Relaxed structures from a DFT study of Co substituting for Si at the coincidence interface of B20 CoSi(001) with Ti(0001)

They can include metastable forms and reference structures, such as a clean host or a free molecule. Learned potentials proposed many of the starting structures, and made any amorphous part.

A periodic cell (Co73Si71Ti60, net moment 8.4 μB), relaxed in r2SCAN with the first 39 atoms held:
204
Lattice="8.7644 0 0 -4.3822 13.1466 0 -0.5568 0.8516 22.4265" pbc="T T T"
Ti 0.111 4.222 18.52
Ti 4.551 6.603 18.522
Ti 4.428 11.947 18.452
Ti 4.497 1.356 18.684
Ti 0.084 9.249 18.672
Ti 2.911 4.484 18.986
Ti -1.334 6.698 18.956
Ti -2.708 9.281 19.018
Ti 7.466 1.507 19.138
Ti 1.796 1.921 19.108
Ti 3.014 9.566 19.143
Ti 6.134 4.07 19.152
Ti 1.827 7.018 19.178
Ti 1.752 12.111 19.162
Ti -1.797 12.254 19.228
Si -0.18 3.221 20.836
Si 4.22 3.202 20.804
Co 0.727 5.451 20.755
Co 5.112 5.558 20.763
Si 4.209 7.787 20.784
Co 0.681 0.978 20.904
Co 5.21 1.097 20.881
Si -0.12 7.792 20.871
Co 0.829 9.996 20.851
Co 5.079 10.062 20.914
Si 4.046 12.08 20.899
Si -0.081 12.095 21.037
Si 2.914 1.052 21.503
Si -1.48 5.448 21.462
Si 2.891 5.506 21.492
Si -1.456 9.915 21.501
Co 2.01 3.299 21.65
Co -2.36 7.752 21.628
Co 6.377 3.297 21.727
Co 2.012 7.764 21.725
Si 7.277 1.048 21.767
Si 2.903 9.891 21.763
Co -2.349 12.098 21.817
Co 1.991 12.1 21.922
Co 0.366 5.916 0.526
Co 4.767 5.938 0.512
Co 0.405 1.539 0.605
Co 4.748 1.511 0.562
Si 1.257 3.775 0.565
Si 5.62 3.779 0.577
Si 1.249 8.168 0.647
Si 5.648 8.181 0.615
Co 0.359 10.275 0.67
Co 4.77 10.34 0.686
Si -3.126 12.528 0.714
Si 1.234 12.549 0.732
Si 2.623 1.584 1.421
Co 3.497 3.721 1.446
Si -1.772 5.948 1.36
Si 2.625 5.948 1.397
Si 6.992 1.584 1.46
Co -0.88 3.709 1.459
Co -0.89 8.088 1.485
Co 3.505 8.098 1.52
Si -1.764 10.335 1.496
Si 2.625 10.34 1.55
Co -0.886 12.489 1.551
Co 3.496 12.498 1.591
Co 1.298 4.63 2.734
Co 5.677 4.633 2.731
Co 1.309 0.277 2.824
Co 5.672 0.272 2.832
Si 0.425 2.406 2.83
Si 4.797 2.404 2.822
Si 0.423 6.763 2.792
Si 4.82 6.769 2.797
Co 1.287 9.007 2.804
Co 5.683 9.011 2.797
Si 0.422 11.168 2.889
Si 4.818 11.174 2.895
Si -0.95 4.581 3.599
Si 3.441 4.581 3.606
Si -0.94 8.966 3.649
Si 3.437 0.214 3.689
Si 7.816 0.215 3.702
Co 2.577 2.446 3.695
Co 6.944 2.443 3.698
Co -1.816 6.819 3.656
Co 2.566 6.817 3.662
Si 3.449 8.967 3.664
Co -1.809 11.219 3.736
Co 2.567 11.216 3.753
Co 0.372 5.896 4.925
Co 4.764 5.896 4.934
Co 0.378 1.53 4.994
Co 4.76 1.528 5.001
Si 1.245 3.756 4.993
Si 5.619 3.756 5.005
Si 1.256 8.145 5.004
Si 5.636 8.144 5.012
Co 0.374 10.29 5.012
Co 4.766 10.295 5.014
Si -3.132 12.537 5.077
Si 1.245 12.534 5.082
Si -1.774 5.94 5.785
Si 2.626 5.934 5.781
Si 2.618 1.571 5.863
Si 6.989 1.566 5.869
Co -0.904 3.694 5.86
Co 3.495 3.7 5.885
Co -0.906 8.101 5.869
Co 3.498 8.102 5.865
Si 2.634 10.344 5.877
Si -1.763 10.352 5.87
Co -0.895 12.481 5.954
Co 3.493 12.484 5.952
Co 1.299 4.62 7.112
Co 5.685 4.633 7.145
Si 0.441 6.774 7.119
Co 1.325 9.008 7.147
Si 0.425 2.396 7.241
Si 4.801 6.771 7.183
Co -3.062 9.027 7.177
Co -3.065 13.412 7.23
Co 1.315 13.396 7.238
Si 4.807 2.394 7.277
Si 0.444 11.157 7.278
Si 4.81 11.167 7.304
Co 2.59 6.783 7.949
Si -0.967 4.557 7.963
Si 3.419 4.613 8.021
Co -1.836 6.85 7.995
Si 3.461 8.935 8.038
Si -0.92 8.953 8.014
Co 2.583 2.425 8.109
Co 6.943 2.447 8.135
Co -1.82 11.193 8.146
Si -0.934 13.33 8.117
Si 3.441 13.328 8.114
Co 2.587 11.166 8.152
Co 0.302 5.883 9.181
Co 4.786 5.883 9.323
Co 0.383 1.531 9.399
Co 4.763 1.488 9.448
Si 1.272 3.848 9.408
Si 1.314 7.999 9.367
Co 0.406 10.177 9.368
Co 4.784 10.217 9.438
Si 5.666 3.733 9.62
Si 5.699 8.089 9.551
Si 1.264 12.423 9.59
Si -3.102 12.514 9.648
Si -1.749 5.94 10.086
Co 3.495 7.909 10.15
Co 3.473 3.768 10.208
Co -0.792 7.999 10.217
Si -1.729 10.167 10.245
Si 2.589 1.558 10.302
Si 6.977 1.579 10.304
Co -0.84 3.726 10.265
Co 2.416 5.811 10.327
Si 2.582 10.149 10.319
Co 3.486 12.37 10.333
Co -0.892 12.46 10.348
Ti 5.406 5.385 11.888
Ti 0.112 5.724 11.876
Ti 1.411 8.335 11.931
Ti 0.099 0.632 11.98
Ti 1.45 3.235 11.973
Ti 0.174 10.827 11.991
Ti 4.526 2.708 12.053
Ti 4.407 8.513 12.081
Ti -3.044 11.238 12.12
Ti 1.322 13.376 12.077
Ti -1.423 8.555 12.428
Ti 7.357 3.238 12.478
Ti 2.906 5.924 12.549
Ti 3.025 11.213 12.614
Ti -1.378 13.566 12.574
Ti -1.517 6.37 14.169
Ti 7.283 1.132 14.304
Ti 1.258 1.606 14.345
Ti 2.984 3.762 14.294
Ti 1.136 6.869 14.316
Ti 2.867 9.032 14.311
Ti -3.172 9.52 14.344
Ti 5.593 4.191 14.356
Ti -1.415 11.632 14.408
Ti 1.192 12.079 14.446
Ti 0.268 4.254 14.562
Ti 4.637 6.882 14.584
Ti 4.633 1.572 14.727
Ti 0.228 9.489 14.673
Ti -4.106 12.172 14.701
Ti 2.834 5.715 16.382
Ti -1.584 8.265 16.433
Ti 7.217 3.034 16.461
Ti 2.779 10.925 16.475
Ti -1.572 13.565 16.565
Ti 1.862 3.12 16.69
Ti 6.264 5.639 16.677
Ti 0.189 6.171 16.717
Ti 0.187 0.932 16.791
Ti 4.509 3.516 16.85
Ti 1.842 8.349 16.751
Ti 4.484 8.759 16.785
Ti -2.529 10.916 16.779
Ti 1.901 13.58 16.785
Ti 0.11 11.419 16.914

A periodic cell (Co73Si71Ti60, net moment 1.9 μB), relaxed in r2SCAN with the first 39 atoms held:
204
Lattice="8.7644 0 0 -4.3822 13.1466 0 -0.5568 0.8516 22.4265" pbc="T T T"
Ti 0.111 4.222 18.52
Ti 4.551 6.603 18.522
Ti 4.428 11.947 18.452
Ti 4.497 1.356 18.684
Ti 0.084 9.249 18.672
Ti 2.911 4.484 18.986
Ti -1.334 6.698 18.956
Ti -2.708 9.281 19.018
Ti 7.466 1.507 19.138
Ti 1.796 1.921 19.108
Ti 3.014 9.566 19.143
Ti 6.134 4.07 19.152
Ti 1.827 7.018 19.178
Ti 1.752 12.111 19.162
Ti -1.797 12.254 19.228
Si -0.18 3.221 20.836
Si 4.22 3.202 20.804
Co 0.727 5.451 20.755
Co 5.112 5.558 20.763
Si 4.209 7.787 20.784
Co 0.681 0.978 20.904
Co 5.21 1.097 20.881
Si -0.12 7.792 20.871
Co 0.829 9.996 20.851
Co 5.079 10.062 20.914
Si 4.046 12.08 20.899
Si -0.081 12.095 21.037
Si 2.914 1.052 21.503
Si -1.48 5.448 21.462
Si 2.891 5.506 21.492
Si -1.456 9.915 21.501
Co 2.01 3.299 21.65
Co -2.36 7.752 21.628
Co 6.377 3.297 21.727
Co 2.012 7.764 21.725
Si 7.277 1.048 21.767
Si 2.903 9.891 21.763
Co -2.349 12.098 21.817
Co 1.991 12.1 21.922
Co 0.362 5.921 0.528
Co 4.763 5.942 0.514
Co 0.4 1.545 0.605
Co 4.744 1.516 0.562
Si 1.254 3.781 0.565
Si 5.617 3.784 0.576
Si 1.244 8.171 0.647
Si 5.645 8.184 0.616
Co 0.354 10.279 0.67
Co 4.765 10.344 0.686
Si -3.13 12.533 0.713
Si 1.23 12.553 0.73
Si 2.619 1.592 1.421
Co 3.493 3.73 1.446
Si -1.776 5.956 1.361
Si 2.62 5.955 1.398
Si 6.987 1.592 1.46
Co -0.885 3.717 1.46
Co -0.897 8.096 1.488
Co 3.5 8.105 1.521
Si -1.769 10.341 1.497
Co -0.892 12.498 1.548
Si 2.619 10.346 1.551
Co 3.49 12.506 1.589
Co 1.29 4.642 2.735
Co 5.672 4.645 2.732
Co 1.3 0.289 2.821
Co 5.663 0.285 2.828
Si 0.419 2.418 2.831
Si 4.792 2.417 2.822
Si 0.414 6.773 2.794
Si 4.813 6.778 2.8
Co 1.278 9.016 2.803
Co 5.674 9.021 2.798
Si 0.413 11.18 2.884
Si 4.81 11.185 2.893
Si -0.957 4.596 3.603
Si 3.434 4.594 3.606
Si 3.428 0.23 3.685
Si 7.807 0.232 3.699
Co 2.568 2.462 3.694
Co 6.938 2.459 3.698
Co -1.825 6.832 3.663
Co 2.557 6.83 3.665
Si -0.952 8.978 3.652
Si 3.438 8.979 3.663
Co -1.82 11.235 3.733
Co 2.556 11.233 3.747
Co 0.359 5.913 4.932
Co 4.754 5.908 4.941
Co 0.366 1.55 4.998
Co 4.752 1.547 5
Si 1.234 3.773 4.995
Si 5.614 3.773 5.008
Si 1.233 8.159 5.003
Si 5.625 8.161 5.017
Co 0.355 10.311 5.003
Co 4.751 10.313 5.01
Si -3.144 12.555 5.074
Si 1.233 12.554 5.075
Si 2.613 5.95 5.782
Si -1.785 5.964 5.798
Si 2.606 1.591 5.861
Si 6.981 1.592 5.873
Co -0.914 3.719 5.87
Co 3.488 3.713 5.885
Co -0.925 8.133 5.885
Co 3.483 8.113 5.86
Si -1.78 10.375 5.872
Si 2.616 10.364 5.864
Co -0.915 12.509 5.947
Co 3.478 12.51 5.945
Co 1.292 4.639 7.112
Si 0.415 6.798 7.125
Co 1.292 9.044 7.129
Co 1.301 0.29 7.229
Co 5.68 0.277 7.227
Si 0.406 2.415 7.25
Co 5.671 4.649 7.155
Si 4.792 6.793 7.187
Co -3.093 9.057 7.179
Si 4.802 2.41 7.28
Si 0.414 11.188 7.258
Si 4.78 11.191 7.293
Si -0.977 4.591 7.981
Si 3.438 4.609 8.011
Co 2.566 6.785 7.97
Co -1.847 6.871 8.007
Si 3.428 8.954 8.01
Co 2.569 2.45 8.114
Si -0.988 9.01 8.066
Co -1.846 11.23 8.149
Co 2.545 11.205 8.124
Si -0.945 13.358 8.119
Si 3.42 13.354 8.114
Co 6.931 2.478 8.151
Co 0.339 5.907 9.189
Co 4.777 5.925 9.328
Si 1.288 8.129 9.281
Co 0.369 1.532 9.41
Si 1.234 3.814 9.407
Co 4.662 10.239 9.405
Co 0.385 10.257 9.356
Co 4.742 1.523 9.463
Si 5.684 8.168 9.549
Si 5.636 3.77 9.626
Si 1.249 12.477 9.568
Si -3.103 12.479 9.664
Si -1.738 5.991 10.103
Co 3.43 7.951 10.142
Co 3.418 3.863 10.237
Si 2.408 5.932 10.184
Co -0.722 8.001 10.219
Si 2.579 1.59 10.305
Si 6.969 1.599 10.32
Co -0.859 3.768 10.291
Co -1.822 10.076 10.336
Si 2.527 10.196 10.318
Co 3.468 12.403 10.319
Co -0.894 12.471 10.363
Ti 5.501 5.308 11.938
Ti 0.104 5.663 11.939
Ti 1.431 8.269 11.878
Ti 0.191 10.794 11.928
Ti 0.111 0.562 11.996
Ti 4.548 2.69 12.031
Ti 1.411 3.174 11.999
Ti -2.946 11.123 12.025
Ti 4.495 8.473 12.056
Ti 1.332 13.365 12.09
Ti -1.397 8.458 12.43
Ti 7.375 3.188 12.51
Ti 3.002 5.888 12.602
Ti 3.047 11.173 12.612
Ti -1.37 13.575 12.564
Ti -1.495 6.329 14.205
Ti 7.304 1.095 14.31
Ti 2.987 3.737 14.287
Ti 1.168 6.844 14.316
Ti 2.906 8.991 14.288
Ti -3.136 9.487 14.348
Ti 1.269 1.59 14.357
Ti 5.6 4.15 14.382
Ti -1.396 11.611 14.385
Ti 1.209 12.053 14.436
Ti 0.279 4.234 14.602
Ti 4.671 6.861 14.612
Ti 0.252 9.468 14.632
Ti 4.644 1.541 14.718
Ti -4.08 12.148 14.671
Ti 2.848 5.7 16.376
Ti -1.564 8.257 16.431
Ti 7.226 3.013 16.474
Ti 2.797 10.909 16.452
Ti -1.56 13.546 16.558
Ti 1.875 3.106 16.698
Ti 6.28 5.623 16.694
Ti 0.209 6.167 16.73
Ti 1.855 8.343 16.743
Ti 0.198 0.915 16.792
Ti 4.498 8.75 16.785
Ti -2.521 10.909 16.768
Ti 1.908 13.56 16.786
Ti 4.518 3.499 16.854
Ti 0.122 11.403 16.9

A periodic cell (Co73Si71Ti60, net moment 5 μB), relaxed in r2SCAN with the first 39 atoms held:
204
Lattice="8.7644 0 0 -4.3822 13.1466 0 -0.5568 0.8516 22.4265" pbc="T T T"
Ti 0.111 4.222 18.52
Ti 4.551 6.603 18.522
Ti 4.428 11.947 18.452
Ti 4.497 1.356 18.684
Ti 0.084 9.249 18.672
Ti 2.911 4.484 18.986
Ti -1.334 6.698 18.956
Ti -2.708 9.281 19.018
Ti 7.466 1.507 19.138
Ti 1.796 1.921 19.108
Ti 3.014 9.566 19.143
Ti 6.134 4.07 19.152
Ti 1.827 7.018 19.178
Ti 1.752 12.111 19.162
Ti -1.797 12.254 19.228
Si -0.18 3.221 20.836
Si 4.22 3.202 20.804
Co 0.727 5.451 20.755
Co 5.112 5.558 20.763
Si 4.209 7.787 20.784
Co 0.681 0.978 20.904
Co 5.21 1.097 20.881
Si -0.12 7.792 20.871
Co 0.829 9.996 20.851
Co 5.079 10.062 20.914
Si 4.046 12.08 20.899
Si -0.081 12.095 21.037
Si 2.914 1.052 21.503
Si -1.48 5.448 21.462
Si 2.891 5.506 21.492
Si -1.456 9.915 21.501
Co 2.01 3.299 21.65
Co -2.36 7.752 21.628
Co 6.377 3.297 21.727
Co 2.012 7.764 21.725
Si 7.277 1.048 21.767
Si 2.903 9.891 21.763
Co -2.349 12.098 21.817
Co 1.991 12.1 21.922
Co 0.371 5.914 0.528
Co 4.766 5.94 0.513
Co 0.403 1.543 0.604
Co 4.748 1.511 0.562
Si 1.258 3.778 0.564
Si 5.619 3.782 0.576
Si 1.245 8.166 0.65
Si 5.653 8.182 0.617
Co 0.357 10.278 0.667
Co 4.77 10.341 0.687
Si -3.128 12.53 0.712
Si 1.234 12.55 0.731
Si 2.621 1.586 1.42
Co 3.497 3.723 1.447
Si 2.623 5.95 1.397
Si -1.769 5.956 1.358
Si 6.99 1.585 1.46
Co -0.881 3.709 1.459
Co -0.892 8.098 1.494
Co 3.505 8.099 1.52
Si -1.766 10.333 1.496
Co -0.887 12.488 1.55
Si 2.628 10.342 1.551
Co 3.494 12.501 1.59
Co 1.296 4.631 2.736
Co 5.679 4.638 2.729
Co 1.307 0.281 2.823
Co 5.665 0.276 2.83
Si 0.423 2.409 2.831
Si 4.795 2.408 2.821
Si 0.422 6.766 2.791
Si 4.819 6.772 2.798
Co 1.29 9.012 2.804
Co 5.678 9.014 2.802
Si 0.42 11.171 2.889
Si 4.818 11.178 2.894
Si -0.951 4.584 3.601
Si 3.441 4.585 3.605
Si -0.942 8.971 3.649
Si 3.431 0.217 3.69
Si 7.813 0.22 3.7
Co 2.575 2.45 3.695
Co 6.941 2.445 3.697
Co -1.815 6.821 3.659
Co 2.565 6.82 3.663
Si 3.448 8.969 3.664
Co -1.812 11.224 3.737
Co 2.564 11.224 3.751
Co 0.372 5.897 4.929
Co 4.764 5.9 4.938
Co 0.373 1.536 4.996
Co 4.755 1.528 5.001
Si 1.241 3.759 4.992
Si 5.617 3.759 5.001
Si 1.251 8.149 5.001
Si 5.635 8.15 5.013
Co 0.367 10.303 5.01
Co 4.763 10.301 5.011
Si -3.135 12.54 5.079
Si 1.238 12.54 5.084
Si -1.773 5.948 5.786
Si 2.626 5.939 5.783
Si 2.611 1.577 5.864
Si 6.983 1.569 5.87
Co -0.914 3.697 5.87
Co 3.496 3.7 5.878
Co -0.905 8.107 5.865
Co 3.496 8.102 5.868
Si 2.632 10.347 5.867
Si -1.769 10.361 5.871
Co 3.488 12.487 5.948
Co -0.909 12.496 5.978
Co 1.306 4.619 7.107
Co 5.692 4.633 7.141
Si 0.437 6.771 7.123
Co 1.318 9.024 7.137
Si 0.415 2.398 7.235
Si 4.809 6.777 7.18
Co -3.07 9.034 7.178
Co -3.066 13.416 7.235
Co 1.305 13.407 7.243
Si 4.8 2.387 7.279
Si 0.435 11.178 7.268
Si 4.804 11.172 7.308
Si -0.957 4.574 7.977
Si 3.441 4.58 8.008
Co -1.824 6.84 8.001
Co 2.586 6.773 7.975
Si 3.467 8.94 8.035
Si -0.939 8.955 8.004
Co 2.582 2.436 8.096
Co 6.922 2.478 8.141
Co 2.586 11.153 8.143
Si 3.421 13.314 8.108
Co -1.838 11.213 8.158
Si -0.967 13.366 8.186
Co 0.362 5.882 9.198
Co 4.777 5.882 9.298
Si 1.288 8.091 9.294
Co 0.386 10.201 9.332
Co 0.294 1.52 9.372
Si 1.256 3.751 9.395
Co 4.793 10.218 9.448
Co 4.774 1.515 9.483
Si 5.688 8.077 9.545
Si 5.646 3.763 9.63
Si 1.282 12.437 9.56
Si -3.064 12.61 9.72
Si -1.719 5.946 10.095
Co 3.459 7.923 10.146
Si 2.427 5.909 10.19
Co -0.779 7.999 10.213
Si -1.735 10.144 10.243
Si 6.961 1.597 10.33
Co -0.838 3.745 10.279
Co 3.432 3.845 10.267
Si 2.572 10.155 10.326
Co -0.827 12.369 10.344
Co 3.481 12.352 10.334
Co 2.527 1.52 10.429
Ti 1.485 3.155 11.926
Ti 5.455 5.368 11.919
Ti 1.419 8.26 11.887
Ti 0.083 0.593 11.992
Ti 4.604 2.678 12.019
Ti 0.118 5.668 11.956
Ti 0.185 10.774 11.988
Ti 4.436 8.499 12.087
Ti -3.069 11.196 12.107
Ti 1.294 13.337 12.055
Ti -1.407 8.513 12.438
Ti 7.384 3.23 12.5
Ti -1.427 13.608 12.488
Ti 2.981 5.91 12.628
Ti 3.017 11.196 12.622
Ti -1.497 6.347 14.189
Ti 7.267 1.123 14.296
Ti 1.245 1.608 14.347
Ti 2.988 3.738 14.274
Ti 1.158 6.862 14.325
Ti 2.883 9.009 14.298
Ti -3.154 9.517 14.349
Ti 5.598 4.172 14.364
Ti -1.41 11.654 14.381
Ti 1.193 12.074 14.446
Ti 0.284 4.249 14.592
Ti 4.67 6.878 14.615
Ti 4.616 1.558 14.714
Ti 0.237 9.492 14.666
Ti -4.109 12.169 14.697
Ti 2.843 5.704 16.37
Ti -1.576 8.262 16.436
Ti 7.224 3.025 16.463
Ti 2.777 10.919 16.469
Ti -1.576 13.56 16.571
Ti 1.872 3.113 16.689
Ti 6.277 5.63 16.689
Ti 0.204 6.172 16.733
Ti 0.186 0.928 16.793
Ti 4.516 3.507 16.848
Ti 1.849 8.348 16.75
Ti 4.49 8.763 16.789
Ti -2.527 10.918 16.772
Ti 1.898 13.575 16.782
Ti 0.108 11.417 16.907

A periodic cell (Co73Si71Ti60, net moment 3.6 μB), relaxed in r2SCAN with the first 39 atoms held:
204
Lattice="8.7644 0 0 -4.3822 13.1466 0 -0.5568 0.8516 22.4265" pbc="T T T"
Ti 0.111 4.222 18.52
Ti 4.551 6.603 18.522
Ti 4.428 11.947 18.452
Ti 4.497 1.356 18.684
Ti 0.084 9.249 18.672
Ti 2.911 4.484 18.986
Ti -1.334 6.698 18.956
Ti -2.708 9.281 19.018
Ti 7.466 1.507 19.138
Ti 1.796 1.921 19.108
Ti 3.014 9.566 19.143
Ti 6.134 4.07 19.152
Ti 1.827 7.018 19.178
Ti 1.752 12.111 19.162
Ti -1.797 12.254 19.228
Si -0.18 3.221 20.836
Si 4.22 3.202 20.804
Co 0.727 5.451 20.755
Co 5.112 5.558 20.763
Si 4.209 7.787 20.784
Co 0.681 0.978 20.904
Co 5.21 1.097 20.881
Si -0.12 7.792 20.871
Co 0.829 9.996 20.851
Co 5.079 10.062 20.914
Si 4.046 12.08 20.899
Si -0.081 12.095 21.037
Si 2.914 1.052 21.503
Si -1.48 5.448 21.462
Si 2.891 5.506 21.492
Si -1.456 9.915 21.501
Co 2.01 3.299 21.65
Co -2.36 7.752 21.628
Co 6.377 3.297 21.727
Co 2.012 7.764 21.725
Si 7.277 1.048 21.767
Si 2.903 9.891 21.763
Co -2.349 12.098 21.817
Co 1.991 12.1 21.922
Co 0.371 5.913 0.526
Co 4.77 5.935 0.512
Co 0.41 1.535 0.603
Co 4.751 1.507 0.561
Si 1.26 3.773 0.564
Si 5.624 3.777 0.576
Si 1.251 8.164 0.649
Si 5.652 8.178 0.615
Co 0.362 10.271 0.669
Co 4.773 10.336 0.685
Si -3.123 12.524 0.713
Si 1.237 12.545 0.732
Si 2.628 1.577 1.419
Co 3.503 3.715 1.445
Si -1.767 5.944 1.359
Si 2.628 5.944 1.395
Si 6.997 1.579 1.458
Co -0.876 3.704 1.459
Co -0.887 8.083 1.489
Co 3.51 8.092 1.52
Si -1.76 10.327 1.495
Si 2.63 10.334 1.55
Co -0.881 12.48 1.55
Co 3.502 12.491 1.589
Co 1.304 4.622 2.733
Co 5.687 4.625 2.73
Co 1.318 0.267 2.824
Co 5.682 0.262 2.831
Si 0.433 2.397 2.826
Si 4.807 2.395 2.819
Si 0.43 6.756 2.792
Si 4.829 6.761 2.796
Co 1.296 8.998 2.807
Co 5.692 9.002 2.8
Si 0.431 11.158 2.889
Si 4.827 11.164 2.894
Si -0.942 4.572 3.602
Si 3.45 4.571 3.6
Si 3.447 0.199 3.687
Si 7.825 0.202 3.701
Co 2.584 2.43 3.688
Co 6.958 2.431 3.697
Co -1.807 6.808 3.661
Co 2.575 6.808 3.662
Si -0.93 8.954 3.653
Si 3.457 8.955 3.666
Co -1.8 11.205 3.736
Co 2.579 11.204 3.753
Co 0.376 5.884 4.927
Co 4.778 5.884 4.933
Co 0.386 1.516 4.991
Co 4.779 1.51 4.992
Si 1.249 3.744 4.981
Si 5.639 3.745 4.998
Si 1.262 8.129 5.01
Si 5.649 8.133 5.014
Co 0.387 10.278 5.011
Co 4.774 10.279 5.013
Si -3.12 12.517 5.075
Si 1.259 12.517 5.08
Si 2.632 1.543 5.848
Si -1.759 5.936 5.804
Si 2.64 5.923 5.773
Si 7.002 1.554 5.87
Co -0.892 3.689 5.886
Co 3.51 3.671 5.852
Co -0.897 8.087 5.875
Co 3.51 8.085 5.872
Si -1.749 10.333 5.873
Si 2.648 10.327 5.879
Co -0.88 12.459 5.951
Co 3.508 12.461 5.952
Co 1.316 4.615 7.087
Co 5.709 4.607 7.134
Si 0.433 6.756 7.133
Co 1.34 8.998 7.147
Si 0.437 2.374 7.224
Si 4.836 6.764 7.17
Co -3.049 9.012 7.174
Co -3.047 13.38 7.221
Co 1.33 13.369 7.235
Si 4.836 2.369 7.264
Si 0.455 11.141 7.278
Si 4.822 11.133 7.322
Si 3.451 4.541 7.951
Si -0.978 4.582 8.038
Co -1.82 6.825 8.041
Co 2.583 6.762 7.967
Si -0.925 8.92 8.04
Co 2.619 2.383 8.073
Co 6.956 2.443 8.124
Si 3.493 8.9 8.057
Si -0.907 13.312 8.117
Si 3.45 13.303 8.1
Co 2.606 11.143 8.166
Co -1.811 11.165 8.161
Co 4.704 5.834 9.229
Co 0.418 5.87 9.198
Si 1.314 3.764 9.308
Si 1.325 8.072 9.317
Co 0.403 1.48 9.353
Co 0.411 10.187 9.371
Co 4.788 1.498 9.456
Co 4.819 10.135 9.471
Si 1.281 12.425 9.595
Si -3.082 12.487 9.645
Si 5.719 3.782 9.712
Si 5.765 7.89 9.777
Co -0.697 3.633 10.239
Co 3.448 3.793 10.202
Co -1.768 5.759 10.227
Si 2.452 5.854 10.202
Co 3.483 7.864 10.193
Si 2.601 1.57 10.294
Si 6.996 1.577 10.272
Co -0.711 7.958 10.251
Si -1.713 10.133 10.256
Si 2.604 10.135 10.336
Co 3.51 12.353 10.34
Co -0.878 12.459 10.346
Ti 5.388 5.612 11.808
Ti 0.106 0.718 11.917
Ti 1.43 3.33 11.924
Ti 0.042 5.785 11.859
Ti 1.382 8.333 11.918
Ti 0.18 10.849 11.989
Ti 4.444 2.795 12.078
Ti 4.371 8.588 12.13
Ti -3.016 11.272 12.119
Ti 1.33 13.429 12.067
Ti 7.271 3.33 12.399
Ti -1.473 8.571 12.426
Ti 3.03 11.242 12.616
Ti -1.37 13.575 12.565
Ti 2.924 5.912 12.656
Ti -1.542 6.395 14.176
Ti 7.283 1.186 14.282
Ti 1.259 1.62 14.318
Ti 2.949 3.771 14.334
Ti 5.551 4.24 14.334
Ti 1.116 6.882 14.318
Ti 2.838 9.056 14.33
Ti -3.194 9.554 14.365
Ti -1.42 11.651 14.415
Ti 1.19 12.108 14.437
Ti 0.236 4.258 14.535
Ti 4.622 6.932 14.637
Ti 4.626 1.595 14.715
Ti 0.209 9.504 14.658
Ti -4.112 12.204 14.692
Ti 2.82 5.727 16.388
Ti -1.592 8.278 16.434
Ti 7.203 3.052 16.453
Ti 2.774 10.943 16.475
Ti -1.576 13.582 16.561
Ti 1.844 3.128 16.693
Ti 6.255 5.647 16.677
Ti 0.178 6.172 16.715
Ti 0.176 0.943 16.776
Ti 1.83 8.36 16.754
Ti 4.473 8.782 16.806
Ti -2.534 10.933 16.783
Ti 1.897 13.596 16.776
Ti 4.503 3.524 16.854
Ti 0.108 11.432 16.912
